Relaxed structures from a DFT study of interstitial C at the coherent twin boundary on (111) in Rh (Fm-3m)

They can include metastable forms and reference structures, such as a clean host or a free molecule. Learned potentials proposed many of the starting structures, and made any amorphous part.

A guest at one site (CRh192), relaxed in r2SCAN:
193
Lattice="8.0634 -4.6554 0 0 9.3109 0 0 0 35.1183" pbc="T T T"
Rh 8.059 -3.102 2.163
Rh 4.033 -0.777 2.168
Rh 6.718 -0.774 2.171
Rh 8.062 1.549 2.171
Rh 2.691 1.553 2.163
Rh 5.377 1.551 2.171
Rh 1.343 3.881 2.168
Rh 4.032 3.881 2.171
Rh 6.718 3.878 2.168
Rh 2.689 6.205 2.171
Rh 5.373 6.206 2.171
Rh 1.343 8.53 2.163
Rh 1.343 0.775 4.318
Rh 6.713 -3.87 4.357
Rh 8.051 -1.552 4.357
Rh 5.368 -1.548 4.366
Rh 4.038 0.786 4.357
Rh 6.719 0.775 4.366
Rh 2.699 3.103 4.357
Rh 5.383 3.107 4.366
Rh 1.343 5.422 4.366
Rh 4.031 5.431 4.366
Rh 0.005 7.748 4.357
Rh 2.681 7.748 4.357
Rh 2.759 -0.042 6.499
Rh 1.343 2.41 6.499
Rh 7.991 4.614 6.499
Rh 6.683 -2.308 6.553
Rh 5.384 0.009 6.568
Rh 8.05 0.003 6.568
Rh 4.067 2.348 6.553
Rh 6.722 2.315 6.568
Rh 2.7 4.658 6.568
Rh 5.366 4.664 6.568
Rh 1.343 6.941 6.553
Rh 4.028 6.97 6.568
C 1.343 0.775 7.623
Rh 8.008 -3.072 8.824
Rh 4.062 -0.794 8.795
Rh 6.723 -0.773 8.786
Rh 5.376 1.546 8.786
Rh 2.742 1.583 8.824
Rh 8.058 1.553 8.786
Rh 1.343 3.914 8.795
Rh 4.027 3.882 8.786
Rh 6.689 3.861 8.795
Rh 2.692 6.209 8.786
Rh 5.375 6.201 8.786
Rh 1.343 8.471 8.824
Rh 6.705 -2.32 11.022
Rh 2.694 -0.005 11.013
Rh 5.375 0.002 10.996
Rh 8.06 -0.002 10.996
Rh 1.343 2.335 11.013
Rh 4.046 2.335 11.022
Rh 6.721 2.326 10.996
Rh 2.69 4.654 10.996
Rh 5.375 4.658 10.996
Rh 8.056 4.651 11.013
Rh 1.343 6.966 11.022
Rh 4.029 6.981 10.996
Rh 6.718 -3.879 13.185
Rh 8.061 -1.552 13.185
Rh 5.369 -1.549 13.194
Rh 1.343 0.775 13.186
Rh 4.033 0.776 13.185
Rh 6.719 0.775 13.184
Rh 2.689 3.104 13.185
Rh 5.381 3.106 13.194
Rh 1.343 5.424 13.194
Rh 4.031 5.431 13.184
Rh 0 7.757 13.185
Rh 2.687 7.757 13.185
Rh 4.032 -0.777 15.378
Rh 6.719 -0.776 15.381
Rh -0.001 1.551 15.378
Rh 2.687 1.551 15.378
Rh 5.375 1.551 15.381
Rh 8.063 1.551 15.381
Rh 1.343 3.88 15.378
Rh 4.031 3.879 15.381
Rh 6.719 3.879 15.378
Rh 2.688 6.206 15.381
Rh 5.375 6.207 15.381
Rh 1.343 8.534 15.378
Rh 6.719 -2.328 17.571
Rh 0 0 17.569
Rh 2.687 0 17.569
Rh 5.374 0 17.571
Rh 1.343 2.327 17.569
Rh 4.031 2.327 17.571
Rh 6.72 2.327 17.571
Rh -0.001 4.654 17.571
Rh 2.687 4.654 17.571
Rh 5.376 4.655 17.571
Rh 1.343 6.983 17.571
Rh 4.03 6.983 17.571
Rh 6.719 -3.88 19.761
Rh 2.687 -1.552 19.761
Rh 5.375 -1.552 19.763
Rh 1.343 0.775 19.763
Rh 4.031 0.775 19.761
Rh 6.719 0.775 19.762
Rh 0 3.103 19.761
Rh 2.687 3.103 19.761
Rh 5.375 3.103 19.763
Rh 1.343 5.431 19.763
Rh 4.031 5.431 19.762
Rh 0 7.759 19.761
Rh 1.343 -0.776 21.954
Rh 4.031 -0.776 21.954
Rh 6.719 -0.776 21.954
Rh -0.001 1.551 21.954
Rh 2.687 1.551 21.954
Rh 5.375 1.551 21.954
Rh 1.343 3.879 21.954
Rh 4.031 3.879 21.954
Rh 6.719 3.879 21.954
Rh -0.001 6.207 21.954
Rh 2.687 6.207 21.954
Rh 5.375 6.207 21.954
Rh 4.031 -2.328 24.137
Rh 6.719 -2.328 24.137
Rh 2.687 -0.001 24.137
Rh 5.375 0 24.137
Rh 1.343 2.327 24.137
Rh 4.031 2.327 24.137
Rh 6.719 2.327 24.137
Rh -0.001 4.655 24.137
Rh 2.687 4.655 24.137
Rh 5.375 4.655 24.137
Rh 1.343 6.983 24.137
Rh -0.001 9.31 24.137
Rh 6.719 -3.88 26.333
Rh 5.375 -1.552 26.333
Rh 1.343 0.775 26.334
Rh 4.031 0.776 26.333
Rh 6.719 0.775 26.332
Rh -0.001 3.103 26.333
Rh 2.687 3.103 26.333
Rh 5.375 3.103 26.333
Rh 1.343 5.431 26.333
Rh 4.031 5.431 26.332
Rh 0 7.758 26.333
Rh 2.687 7.758 26.333
Rh 6.719 -2.328 28.528
Rh 2.687 -0.001 28.529
Rh 5.375 0 28.528
Rh 1.343 2.327 28.529
Rh 4.031 2.327 28.528
Rh 6.719 2.327 28.528
Rh -0.001 4.655 28.528
Rh 2.688 4.655 28.528
Rh 5.375 4.655 28.528
Rh 1.343 6.983 28.528
Rh 4.031 6.982 28.528
Rh -0.001 9.31 28.529
Rh 5.375 -3.104 30.711
Rh 4.031 -0.776 30.711
Rh 6.719 -0.776 30.711
Rh -0.001 1.551 30.712
Rh 2.688 1.551 30.712
Rh 5.375 1.551 30.711
Rh 1.343 3.879 30.711
Rh 4.031 3.879 30.711
Rh 6.719 3.879 30.711
Rh -0.001 6.206 30.711
Rh 2.687 6.206 30.711
Rh 1.343 8.534 30.712
Rh 6.719 -3.88 32.904
Rh 5.374 -1.552 32.904
Rh 8.063 -1.553 32.904
Rh 1.343 0.775 32.903
Rh 4.031 0.776 32.904
Rh 6.719 0.775 32.904
Rh 2.688 3.103 32.904
Rh 5.376 3.104 32.904
Rh 1.343 5.43 32.904
Rh 4.031 5.431 32.904
Rh 0 7.758 32.904
Rh 2.687 7.758 32.904
Rh 6.718 -2.328 35.096
Rh 2.687 -0.001 35.094
Rh 5.375 0 35.095
Rh 8.062 -0.001 35.095
Rh 1.343 2.327 35.094
Rh 4.032 2.328 35.096
Rh 6.72 2.327 35.095
Rh 2.688 4.654 35.095
Rh 5.376 4.656 35.095
Rh 1.343 6.981 35.096
Rh 4.03 6.982 35.095
Rh -0.001 9.31 35.094

A guest at one site (CRh192), relaxed in r2SCAN:
193
Lattice="8.0634 -4.6554 0 0 9.3109 0 0 0 35.1183" pbc="T T T"
Rh 4.032 -2.328 0.003
Rh 6.72 -2.328 0.004
Rh 0 0 0.003
Rh 2.688 0 0.003
Rh 5.376 0 0.003
Rh 1.344 2.328 0.003
Rh 4.032 2.328 0.004
Rh 6.72 2.328 0.003
Rh 0.001 4.656 0.003
Rh 2.688 4.656 0.003
Rh 5.376 4.656 0.003
Rh 1.344 6.983 0.004
Rh 5.376 -3.103 2.195
Rh 1.344 -0.776 2.195
Rh 4.032 -0.776 2.195
Rh 6.72 -0.776 2.195
Rh 0.001 1.552 2.195
Rh 2.688 1.552 2.195
Rh 5.376 1.552 2.195
Rh 1.344 3.88 2.195
Rh 4.032 3.88 2.195
Rh 6.72 3.88 2.195
Rh 0.001 6.208 2.195
Rh 2.688 6.208 2.195
Rh 6.72 -3.879 4.388
Rh 2.688 -1.552 4.388
Rh 5.376 -1.552 4.388
Rh 1.344 0.776 4.388
Rh 4.032 0.776 4.388
Rh 6.72 0.776 4.388
Rh 0.001 3.104 4.388
Rh 2.688 3.104 4.388
Rh 5.376 3.104 4.388
Rh 1.344 5.431 4.388
Rh 4.032 5.432 4.388
Rh 0.001 7.759 4.388
Rh 4.032 -2.328 6.572
Rh 6.72 -2.328 6.572
Rh 0.001 0 6.572
Rh 2.688 0 6.572
Rh 5.376 0 6.572
Rh 1.344 2.328 6.572
Rh 4.032 2.328 6.572
Rh 6.72 2.328 6.572
Rh 0.001 4.656 6.572
Rh 2.688 4.656 6.572
Rh 5.376 4.656 6.572
Rh 1.344 6.983 6.572
Rh 5.376 -3.103 8.768
Rh 1.344 -0.776 8.769
Rh 4.032 -0.776 8.768
Rh 6.72 -0.776 8.768
Rh 0.001 1.552 8.769
Rh 2.688 1.552 8.769
Rh 5.376 1.552 8.768
Rh 1.344 3.88 8.768
Rh 4.032 3.88 8.768
Rh 6.72 3.88 8.768
Rh 0.001 6.207 8.768
Rh 2.688 6.207 8.768
Rh 4.033 -2.328 10.965
Rh 6.72 -2.328 10.964
Rh 0 0 10.965
Rh 2.689 0 10.965
Rh 5.377 0 10.965
Rh 1.344 2.328 10.965
Rh 4.032 2.328 10.964
Rh 6.72 2.328 10.965
Rh 0.001 4.656 10.965
Rh 2.688 4.656 10.965
Rh 5.376 4.655 10.965
Rh 1.344 6.984 10.964
Rh 6.72 -3.88 13.148
Rh 2.689 -1.551 13.148
Rh 5.377 -1.552 13.149
Rh 1.344 0.776 13.147
Rh 4.032 0.776 13.148
Rh 6.72 0.776 13.149
Rh 0.001 3.104 13.148
Rh 2.688 3.104 13.148
Rh 5.375 3.103 13.149
Rh 1.344 5.433 13.149
Rh 4.032 5.432 13.149
Rh 0 7.759 13.148
Rh 5.377 -3.104 15.342
Rh 1.344 -0.776 15.34
Rh 4.033 -0.776 15.343
Rh 6.721 -0.776 15.342
Rh 0.001 1.552 15.34
Rh 2.688 1.552 15.34
Rh 5.376 1.551 15.342
Rh 1.344 3.881 15.343
Rh 4.031 3.88 15.342
Rh 6.719 3.879 15.343
Rh 0 6.208 15.342
Rh 2.689 6.208 15.342
Rh 4.033 -2.329 17.536
Rh 6.718 -2.326 17.534
Rh 2.692 -0.002 17.528
Rh 5.378 0 17.536
Rh 1.344 2.332 17.528
Rh 4.034 2.329 17.534
Rh 6.719 2.326 17.536
Rh -0.001 4.657 17.536
Rh 2.69 4.657 17.536
Rh 5.374 4.656 17.536
Rh 8.061 4.654 17.528
Rh 1.344 6.981 17.534
Rh 2.698 -1.551 19.723
Rh 5.382 -1.555 19.731
Rh 1.344 0.776 19.685
Rh 4.037 0.768 19.723
Rh 6.72 0.776 19.731
Rh 0.005 3.112 19.723
Rh 2.684 3.112 19.723
Rh 5.371 3.101 19.731
Rh 8.055 3.104 19.723
Rh 1.344 5.438 19.731
Rh 4.032 5.432 19.731
Rh 6.716 5.423 19.723
Rh 7.998 -3.065 21.881
Rh 4.067 -0.796 21.922
Rh 6.724 -0.766 21.941
Rh 5.383 1.544 21.941
Rh 2.755 1.59 21.881
Rh 8.054 1.55 21.941
Rh 1.344 3.92 21.922
Rh 4.029 3.89 21.941
Rh 6.685 3.859 21.922
Rh 2.699 6.206 21.941
Rh 5.37 6.199 21.941
Rh 1.344 8.459 21.881
C 1.344 0.776 23.042
Rh 5.383 0.009 24.134
Rh 8.053 0.002 24.134
Rh 6.724 2.318 24.134
Rh 2.699 4.657 24.134
Rh 5.369 4.664 24.134
Rh 4.028 6.973 24.134
Rh 6.685 -2.307 24.154
Rh 2.754 -0.038 24.196
Rh 4.067 2.348 24.154
Rh 1.344 2.404 24.196
Rh 7.998 4.618 24.196
Rh 1.344 6.943 24.154
Rh 5.372 -1.549 26.349
Rh 6.72 0.776 26.348
Rh 5.38 3.106 26.349
Rh 1.344 5.427 26.349
Rh 4.032 5.432 26.348
Rh 6.715 -3.874 26.36
Rh 8.057 -1.55 26.36
Rh 1.344 0.776 26.397
Rh 4.037 0.782 26.36
Rh 2.696 3.105 26.36
Rh 0.003 7.752 26.36
Rh 2.686 7.752 26.36
Rh 4.032 -2.329 28.549
Rh 5.377 0.001 28.549
Rh 6.721 2.327 28.549
Rh -0.001 4.655 28.549
Rh 2.69 4.655 28.549
Rh 5.376 4.657 28.549
Rh 6.718 -2.327 28.556
Rh 2.691 -0.001 28.557
Rh 1.344 2.331 28.557
Rh 4.034 2.329 28.556
Rh 8.061 4.654 28.557
Rh 1.344 6.981 28.556
Rh 5.374 -3.103 30.737
Rh 8.062 -3.103 30.738
Rh 4.034 -0.776 30.736
Rh 6.719 -0.774 30.737
Rh 2.69 1.553 30.738
Rh 5.378 1.552 30.737
Rh 1.344 3.881 30.736
Rh 4.033 3.881 30.737
Rh 6.719 3.879 30.736
Rh 0 6.206 30.737
Rh 2.689 6.206 30.737
Rh 1.344 8.533 30.738
Rh 6.72 -3.88 32.93
Rh 2.689 -1.551 32.93
Rh 5.377 -1.552 32.931
Rh 1.344 0.776 32.929
Rh 4.032 0.776 32.93
Rh 6.72 0.776 32.93
Rh 0.001 3.104 32.93
Rh 2.688 3.104 32.93
Rh 5.376 3.104 32.931
Rh 1.344 5.432 32.931
Rh 4.032 5.432 32.93
Rh 0 7.76 32.93

A guest at one site (CRh192), relaxed in r2SCAN:
193
Lattice="8.0634 -4.6554 0 0 9.3109 0 0 0 35.1183" pbc="T T T"
C 1.344 0.776 1.094
Rh 4.067 -0.796 2.214
Rh 6.724 -0.766 2.196
Rh 5.382 1.543 2.196
Rh 8.053 1.55 2.196
Rh 1.344 3.92 2.214
Rh 4.028 3.89 2.196
Rh 6.684 3.859 2.214
Rh 2.699 6.206 2.196
Rh 5.369 6.198 2.196
Rh 7.998 -3.066 2.255
Rh 2.754 1.59 2.255
Rh 1.344 8.459 2.255
Rh 2.698 -1.551 4.414
Rh 5.382 -1.555 4.406
Rh 4.036 0.767 4.414
Rh 6.72 0.776 4.406
Rh 0.006 3.112 4.414
Rh 2.682 3.112 4.414
Rh 5.37 3.1 4.406
Rh 8.054 3.104 4.414
Rh 1.344 5.438 4.406
Rh 4.032 5.431 4.406
Rh 6.715 5.422 4.414
Rh 1.344 0.776 4.453
Rh 6.718 -2.327 6.595
Rh 2.692 -0.002 6.601
Rh 5.378 0 6.593
Rh 8.062 0.002 6.593
Rh 1.344 2.332 6.601
Rh 4.033 2.329 6.595
Rh 6.719 2.326 6.593
Rh 2.689 4.657 6.593
Rh 5.373 4.656 6.593
Rh 8.059 4.653 6.601
Rh 1.344 6.981 6.595
Rh 4.033 6.981 6.593
Rh 1.344 -0.776 8.793
Rh 4.034 -0.777 8.791
Rh 6.721 -0.776 8.792
Rh 0 1.552 8.793
Rh 2.688 1.552 8.793
Rh 5.375 1.55 8.792
Rh 8.063 1.553 8.792
Rh 1.344 3.882 8.791
Rh 4.03 3.88 8.792
Rh 6.717 3.878 8.791
Rh 2.689 6.209 8.792
Rh 5.376 6.206 8.792
Rh 4.032 -2.328 10.988
Rh 6.72 -2.328 10.989
Rh 0 0 10.989
Rh 2.688 0 10.989
Rh 5.376 0 10.988
Rh 1.344 2.328 10.989
Rh 4.032 2.328 10.989
Rh 6.719 2.327 10.988
Rh 0 4.656 10.988
Rh 2.688 4.656 10.988
Rh 5.375 4.655 10.988
Rh 1.344 6.983 10.989
Rh 6.719 -3.88 13.172
Rh 2.688 -1.552 13.172
Rh 5.376 -1.552 13.172
Rh 1.344 0.776 13.172
Rh 4.032 0.776 13.172
Rh 6.72 0.776 13.173
Rh 0 3.104 13.172
Rh 2.688 3.104 13.172
Rh 5.376 3.104 13.172
Rh 1.344 5.431 13.172
Rh 4.032 5.431 13.173
Rh 0 7.759 13.172
Rh 5.376 -3.104 15.365
Rh 1.344 -0.776 15.365
Rh 4.032 -0.776 15.365
Rh 6.72 -0.776 15.365
Rh 0 1.552 15.365
Rh 2.688 1.552 15.365
Rh 5.376 1.552 15.365
Rh 1.344 3.879 15.365
Rh 4.032 3.879 15.365
Rh 6.72 3.88 15.365
Rh 0 6.207 15.365
Rh 2.688 6.207 15.365
Rh 4.032 -2.328 17.557
Rh 6.72 -2.328 17.557
Rh 0 0 17.557
Rh 2.688 0 17.557
Rh 5.376 0 17.557
Rh 1.344 2.328 17.557
Rh 4.032 2.328 17.557
Rh 6.72 2.328 17.557
Rh 0 4.655 17.557
Rh 2.688 4.655 17.557
Rh 5.376 4.655 17.557
Rh 1.344 6.983 17.557
Rh 6.72 -3.88 19.749
Rh 2.688 -1.552 19.749
Rh 5.376 -1.552 19.749
Rh 1.344 0.776 19.749
Rh 4.032 0.776 19.749
Rh 6.72 0.776 19.749
Rh 0 3.104 19.749
Rh 2.688 3.104 19.749
Rh 5.376 3.104 19.749
Rh 1.344 5.431 19.749
Rh 4.032 5.431 19.749
Rh 0 7.759 19.749
Rh 5.376 -3.104 21.942
Rh 1.344 -0.776 21.942
Rh 4.032 -0.776 21.942
Rh 6.719 -0.776 21.942
Rh 0 1.552 21.942
Rh 2.688 1.552 21.942
Rh 5.376 1.552 21.942
Rh 1.344 3.88 21.942
Rh 4.032 3.879 21.942
Rh 6.72 3.879 21.942
Rh 0 6.207 21.942
Rh 2.688 6.207 21.942
Rh 4.031 -2.328 24.126
Rh 6.719 -2.328 24.126
Rh 0 0 24.126
Rh 2.688 0 24.126
Rh 5.376 0 24.126
Rh 1.344 2.328 24.126
Rh 4.032 2.328 24.126
Rh 6.72 2.328 24.126
Rh 0 4.655 24.126
Rh 2.688 4.655 24.126
Rh 5.376 4.656 24.126
Rh 1.344 6.983 24.126
Rh 6.719 -3.879 26.322
Rh 2.688 -1.552 26.322
Rh 5.375 -1.551 26.323
Rh 1.344 0.776 26.321
Rh 4.032 0.776 26.322
Rh 6.72 0.776 26.323
Rh -0.001 3.104 26.322
Rh 2.688 3.104 26.322
Rh 5.377 3.104 26.323
Rh 1.344 5.43 26.323
Rh 4.032 5.431 26.323
Rh 0 7.759 26.322
Rh 4.031 -2.328 28.519
Rh 6.719 -2.327 28.52
Rh 0 0 28.517
Rh 2.688 0 28.517
Rh 5.375 0.001 28.519
Rh 1.344 2.328 28.517
Rh 4.033 2.328 28.52
Rh 6.72 2.328 28.519
Rh 0 4.655 28.519
Rh 2.688 4.655 28.519
Rh 5.376 4.656 28.519
Rh 1.344 6.982 28.52
Rh 8.06 -3.102 30.698
Rh 4.033 -0.777 30.704
Rh 6.719 -0.774 30.705
Rh 2.691 1.554 30.698
Rh 5.378 1.552 30.705
Rh 8.062 1.55 30.705
Rh 1.344 3.881 30.704
Rh 4.033 3.881 30.705
Rh 6.718 3.879 30.704
Rh 2.689 6.205 30.705
Rh 5.374 6.207 30.705
Rh 1.344 8.531 30.698
Rh 6.715 -3.871 32.894
Rh 8.054 -1.552 32.894
Rh 5.37 -1.549 32.902
Rh 1.344 0.776 32.855
Rh 4.036 0.785 32.894
Rh 6.72 0.776 32.902
Rh 2.698 3.103 32.894
Rh 5.381 3.107 32.902
Rh 1.344 5.425 32.902
Rh 4.032 5.431 32.902
Rh 0.005 7.751 32.894
Rh 2.683 7.751 32.894
Rh 6.685 -2.308 35.092
Rh 2.753 -0.038 35.052
Rh 5.382 0.008 35.111
Rh 8.053 0.001 35.111
Rh 4.067 2.348 35.092
Rh 6.724 2.318 35.111
Rh 1.344 2.403 35.052
Rh 7.998 4.618 35.052
Rh 2.698 4.657 35.111
Rh 5.369 4.664 35.111
Rh 1.344 6.943 35.092
Rh 4.028 6.973 35.111
